Relaxed structures: Fm-3m Cu(110) on Pm-3m Ca3SnO(110)

4 cells of Cu(110) on 1 of Ca3SnO(110), with [1-10] along [001]; the film is strained by −4.7% and −4.7% in the plane and +5.3% along its normal. The learned potential PET-MAD placed the film on the substrate, for up to three pairs of terminations. DFT then relaxed up to 6 Å on each side of the interface, with the rest of the substrate held and the rest of the film rigid, and the same atoms of each slab alone.

The interface (Ca21Cu40O7Sn7), relaxed in r2SCAN+rVV10:
75
Lattice="4.8088 0 0 0 6.8006 0 0 0 50.4" pbc="T T F"
Ca 2.397 5.445 6.947
Ca 4.806 3.309 8.257
O 2.398 3.603 8.301
Sn 4.805 6.731 8.352
Ca 2.404 1.62 9.789
Ca 2.404 5.021 10.131
Ca 4.808 0.031 11.694
Sn 4.806 3.364 11.711
O 2.401 6.799 11.724
Ca 2.404 1.7 13.383
Ca 2.404 5.101 13.383
Sn 0 0 15.083
Ca 0 3.4 15.083
O 2.404 3.4 15.083
Ca 2.404 1.7 16.783
Ca 2.404 5.101 16.783
Ca 0 0 18.483
O 2.404 0 18.483
Sn 0 3.4 18.483
Ca 2.404 1.7 20.183
Ca 2.404 5.101 20.183
Sn 0 0 21.883
Ca 0 3.4 21.883
O 2.404 3.4 21.883
Ca 2.404 1.7 23.583
Ca 2.404 5.101 23.583
Ca 0.001 0.029 25.242
O 2.405 0.017 25.254
Sn 0.002 3.404 25.263
Ca 2.406 5.054 26.929
Ca 2.407 1.745 27.025
Sn 4.799 6.719 28.508
O 2.41 3.519 28.581
Ca 0.014 3.221 28.898
Cu 2.492 1.255 30.119
Ca 2.421 5.173 30.327
Cu 0.091 0.772 30.831
Cu 1.288 2.682 31.831
Cu 3.678 2.686 31.829
Cu 2.478 0.612 32.606
Cu 0.076 4.628 32.76
Cu 2.481 4.478 33.049
Cu 0.075 0.921 33.146
Cu 1.276 2.726 34.304
Cu 3.682 2.724 34.302
Cu 1.283 6.087 34.377
Cu 3.676 6.088 34.377
Cu 2.479 1.032 35.619
Cu 0.075 1.029 35.667
Cu 0.075 4.39 35.664
Cu 2.48 4.383 35.68
Cu 1.279 2.701 37
Cu 3.681 2.701 37
Cu 1.28 6.115 36.981
Cu 3.68 6.116 36.982
Cu 0.076 1.007 38.323
Cu 2.48 1.007 38.323
Cu 0.076 4.407 38.323
Cu 2.48 4.407 38.323
Cu 1.279 2.708 39.629
Cu 3.683 2.708 39.629
Cu 1.279 6.109 39.629
Cu 3.683 6.109 39.629
Cu 0.078 1.006 40.934
Cu 2.483 1.006 40.934
Cu 0.078 4.407 40.934
Cu 2.483 4.407 40.934
Cu 1.28 2.707 42.278
Cu 3.685 2.707 42.278
Cu 1.28 6.107 42.278
Cu 3.685 6.107 42.278
Cu 0.079 1.006 43.52
Cu 2.483 1.006 43.52
Cu 0.079 4.406 43.52
Cu 2.483 4.406 43.52

The strained slab of Fm-3m Cu(110) alone (Cu40), relaxed in r2SCAN+rVV10:
40
Lattice="4.8088 0 0 0 6.8006 0 0 0 25.6" pbc="T T F"
Cu 1.28 2.733 6.867
Cu 3.685 2.733 6.867
Cu 1.28 6.133 6.867
Cu 3.685 6.133 6.867
Cu 0.078 1.033 8.114
Cu 2.482 1.033 8.114
Cu 0.078 4.433 8.114
Cu 2.482 4.433 8.114
Cu 1.28 2.733 9.474
Cu 3.684 2.733 9.474
Cu 1.28 6.133 9.474
Cu 3.684 6.133 9.474
Cu 0.078 1.033 10.787
Cu 2.482 1.033 10.787
Cu 0.078 4.433 10.787
Cu 2.482 4.433 10.787
Cu 1.28 2.733 12.125
Cu 3.684 2.733 12.125
Cu 1.28 6.133 12.125
Cu 3.684 6.133 12.125
Cu 0.077 1.032 13.453
Cu 2.482 1.032 13.453
Cu 0.077 4.433 13.453
Cu 2.482 4.433 13.453
Cu 1.28 2.734 14.759
Cu 3.685 2.734 14.759
Cu 1.28 6.134 14.759
Cu 3.685 6.134 14.759
Cu 0.08 1.032 16.064
Cu 2.484 1.032 16.064
Cu 0.08 4.432 16.064
Cu 2.484 4.432 16.064
Cu 1.282 2.732 17.408
Cu 3.687 2.732 17.408
Cu 1.282 6.132 17.408
Cu 3.687 6.132 17.408
Cu 0.08 1.031 18.651
Cu 2.485 1.031 18.651
Cu 0.08 4.432 18.651
Cu 2.485 4.432 18.651
